Relaxed structures: Fm-3m YN(100) on Pm-3m CsPbF3(100)

2 cells of YN(100) on 1 of CsPbF3(100), with [010] along [010]; the film is strained by −1.7% and −1.7% in the plane and +0.9% along its normal. The learned potential PET-MAD placed the film on the substrate, for up to three pairs of terminations. DFT then relaxed up to 6 Å on each side of the interface, with the rest of the substrate held and the rest of the film rigid, and the same atoms of each slab alone.

The interface (4 Cs, 12 F, 20 N, 4 Pb and 20 Y atoms), relaxed in r2SCAN+rVV10:
60
Lattice="4.8015 0 0 0 4.8015 0 0 0 56" pbc="T T F"
F 2.376 2.401 7.176
Cs 0.022 0.003 7.34
F 2.346 0.023 9.367
F 0.057 2.371 9.361
Pb 2.434 2.416 9.475
Cs 0 0 12.015
F 2.401 2.401 12.015
F 2.401 0 14.416
F 0 2.401 14.416
Pb 2.401 2.401 14.416
Cs 0 0 16.817
F 2.401 2.401 16.817
F 2.401 0 19.218
F 0 2.401 19.218
Pb 2.401 2.401 19.218
F 1.968 2.401 21.576
Cs 0.163 4.787 21.551
Pb 2.857 2.317 24.068
F 2.767 4.711 24.333
F 0.526 2.303 24.362
N 2.833 2.314 26.536
Y 0.431 2.312 26.661
Y 2.828 4.713 26.658
N 0.419 4.714 26.829
N 0.429 2.313 29.122
Y 0.426 4.713 29.117
N 2.826 4.714 29.117
Y 2.827 2.312 29.156
Y 0.425 2.313 31.596
N 2.826 2.313 31.596
N 0.425 4.713 31.596
Y 2.826 4.713 31.596
N 0.425 2.313 34.062
Y 2.826 2.313 34.062
Y 0.425 4.713 34.062
N 2.826 4.713 34.062
Y 0.425 2.313 36.529
N 2.826 2.313 36.529
N 0.425 4.713 36.529
Y 2.826 4.713 36.529
N 0.425 2.313 38.995
Y 2.826 2.313 38.995
Y 0.425 4.713 38.995
N 2.826 4.713 38.995
Y 0.425 2.313 41.462
N 2.826 2.313 41.462
N 0.425 4.713 41.462
Y 2.826 4.713 41.462
N 0.425 2.313 43.928
Y 2.826 2.313 43.928
Y 0.425 4.713 43.928
N 2.826 4.713 43.928
Y 0.427 2.311 46.399
N 2.824 2.313 46.415
N 0.423 4.713 46.415
Y 2.828 4.712 46.399
N 0.424 2.31 48.76
Y 2.825 2.309 48.808
Y 0.425 4.71 48.808
N 2.825 4.711 48.76

The strained slab of Fm-3m YN(100) alone (20 N and 20 Y atoms), relaxed in r2SCAN+rVV10:
40
Lattice="4.8015 0 0 0 4.8015 0 0 0 35.84" pbc="T T F"
Y 0.415 2.308 6.871
N 2.812 2.308 6.919
N 0.413 4.71 6.92
Y 2.815 4.709 6.872
N 0.415 2.312 9.268
Y 2.816 2.309 9.283
Y 0.416 4.709 9.283
N 2.816 4.712 9.265
Y 0.417 2.311 11.756
N 2.817 2.311 11.756
N 0.417 4.711 11.756
Y 2.817 4.711 11.756
N 0.417 2.311 14.223
Y 2.817 2.311 14.223
Y 0.417 4.711 14.223
N 2.817 4.711 14.223
Y 0.417 2.311 16.689
N 2.817 2.311 16.689
N 0.417 4.711 16.689
Y 2.817 4.711 16.689
N 0.417 2.311 19.156
Y 2.817 2.311 19.156
Y 0.417 4.711 19.156
N 2.817 4.711 19.156
Y 0.417 2.311 21.622
N 2.817 2.311 21.622
N 0.417 4.711 21.622
Y 2.817 4.711 21.622
N 0.417 2.311 24.089
Y 2.817 2.311 24.089
Y 0.417 4.711 24.089
N 2.817 4.711 24.089
Y 0.418 2.309 26.56
N 2.815 2.311 26.576
N 0.414 4.711 26.576
Y 2.819 4.71 26.56
N 0.415 2.308 28.921
N 2.816 4.709 28.921
Y 2.817 2.307 28.969
Y 0.416 4.708 28.969

The interface (4 Cs, 12 F, 20 N, 4 Pb and 20 Y atoms), relaxed in r2SCAN+rVV10:
60
Lattice="4.8015 0 0 0 4.8015 0 0 0 56" pbc="T T F"
Pb 2.391 2.399 7.293
F 2.389 0.003 7.703
F 4.801 2.4 7.703
F 2.397 2.399 9.501
Cs 4.796 4.801 9.642
F 2.401 0 11.992
F 0 2.401 11.992
Pb 2.401 2.401 11.992
Cs 0 0 14.392
F 2.401 2.401 14.392
F 2.401 0 16.793
F 0 2.401 16.793
Pb 2.401 2.401 16.793
Cs 0 0 19.194
F 2.401 2.401 19.194
F 0.186 2.397 21.17
F 2.278 4.8 21.315
Pb 2.434 2.397 21.545
Cs 0.056 4.791 23.427
F 1.593 2.386 23.94
Y 1.542 2.381 26.356
N 1.52 4.782 26.53
N 3.945 2.38 26.554
Y 3.917 4.781 26.638
Y 3.933 2.38 28.946
Y 1.526 4.781 28.947
N 3.927 4.781 28.92
N 1.534 2.38 28.971
Y 1.532 2.38 31.415
N 3.933 2.38 31.415
N 1.532 4.781 31.415
Y 3.933 4.781 31.415
N 1.532 2.38 33.881
Y 3.933 2.38 33.881
Y 1.532 4.781 33.881
N 3.933 4.781 33.881
Y 1.532 2.38 36.348
N 3.933 2.38 36.348
N 1.532 4.781 36.348
Y 3.933 4.781 36.348
N 1.532 2.38 38.814
Y 3.933 2.38 38.814
Y 1.532 4.781 38.814
N 3.933 4.781 38.814
Y 1.532 2.38 41.281
N 3.933 2.38 41.281
N 1.532 4.781 41.281
Y 3.933 4.781 41.281
N 1.532 2.38 43.747
Y 3.933 2.38 43.747
Y 1.532 4.781 43.747
N 3.933 4.781 43.747
Y 1.533 2.378 46.218
N 3.93 2.38 46.234
N 1.53 4.781 46.234
Y 3.934 4.779 46.218
N 1.53 2.377 48.58
Y 3.932 2.376 48.627
Y 1.531 4.777 48.627
N 3.931 4.778 48.58
